Relaxed structures: Si0.71875Ge0.28125/Si0.28125Ge0.71875 on Si0.625Ge0.375(001)

Each layer is strained to the substrate's lattice, and an alloy is one quasirandom cell.

A superlattice of the two layers (Ge44Si52), relaxed in r2SCAN:
96
Lattice="7.798 0 0 0 7.798 0 0 0 33.2936" pbc="T T T"
Ge 3.891 0.013 0.728
Si 0.004 3.909 0.669
Si 3.895 3.884 0.681
Si 0.009 7.786 0.691
Si 1.946 3.898 2.022
Si 5.853 3.868 2.009
Si 1.916 0 2.085
Si 5.882 0.031 2.053
Si 1.939 1.971 3.396
Si 5.86 1.959 3.406
Si 1.943 5.826 3.395
Ge 5.855 5.839 3.394
Si 3.893 1.977 4.736
Si 3.871 5.821 4.748
Si 0.007 1.983 4.755
Si 0.028 5.816 4.767
Ge 0.04 0.002 6.122
Si 3.911 3.901 6.109
Si 7.786 3.898 6.125
Ge 3.859 7.796 6.107
Ge 1.951 3.901 7.509
Si 5.847 3.905 7.46
Ge 5.843 7.793 7.509
Si 1.956 7.797 7.559
Si 1.972 1.939 8.89
Ge 5.825 1.992 8.888
Ge 5.851 5.807 8.913
Si 1.948 5.86 8.913
Ge 0.031 1.956 10.288
Si 3.869 1.984 10.266
Si 0.026 5.843 10.293
Si 3.873 5.816 10.271
Ge 3.893 0.003 11.62
Si 3.88 3.898 11.646
Si 0.017 3.921 11.661
Si 0.006 7.776 11.653
Si 5.862 0.017 12.987
Si 1.948 3.903 13.02
Si 5.849 3.882 12.974
Si 1.935 7.794 13.014
Si 5.85 1.949 14.338
Si 1.947 1.945 14.354
Si 1.951 5.854 14.364
Ge 5.846 5.85 14.361
Si 7.795 1.921 15.689
Si 3.902 1.964 15.693
Si 3.871 5.835 15.728
Si 0.028 5.878 15.725
Si 0.006 0.012 17.086
Ge 3.893 0.008 17.099
Ge 0.006 3.888 17.051
Si 3.892 3.892 17.055
Si 5.878 7.797 18.449
Si 1.92 0.03 18.476
Ge 1.972 3.866 18.479
Ge 5.825 3.901 18.46
Si 1.947 1.922 19.867
Ge 5.849 1.915 19.864
Ge 1.922 5.876 19.867
Ge 5.877 5.883 19.877
Ge 0.028 1.94 21.283
Ge 3.869 1.93 21.281
Si 0.006 5.858 21.287
Ge 3.894 5.865 21.286
Ge 0.003 3.93 22.685
Ge 3.895 3.902 22.708
Ge 0.031 7.766 22.722
Ge 3.867 7.793 22.745
Ge 1.941 3.914 24.147
Ge 5.857 3.911 24.143
Si 1.949 7.782 24.147
Ge 5.848 7.786 24.142
Ge 1.946 1.917 25.535
Ge 5.852 1.944 25.561
Ge 1.95 5.882 25.591
Ge 5.847 5.854 25.617
Ge 0.006 1.908 26.991
Ge 3.893 1.964 26.993
Si 3.889 5.838 26.998
Si 0.009 5.887 26.993
Ge 0.011 3.924 28.344
Si 3.887 3.928 28.362
Si 0.005 7.772 28.407
Ge 3.895 7.768 28.416
Ge 5.831 3.914 29.75
Si 1.921 0.008 29.789
Ge 1.966 3.889 29.783
Si 5.878 7.783 29.767
Si 1.943 1.925 31.147
Ge 5.854 1.925 31.15
Ge 1.918 5.873 31.205
Ge 5.881 5.872 31.198
Ge 0.031 1.944 32.579
Ge 3.867 1.957 32.557
Ge 3.902 5.838 32.609
Si 7.797 5.852 32.629
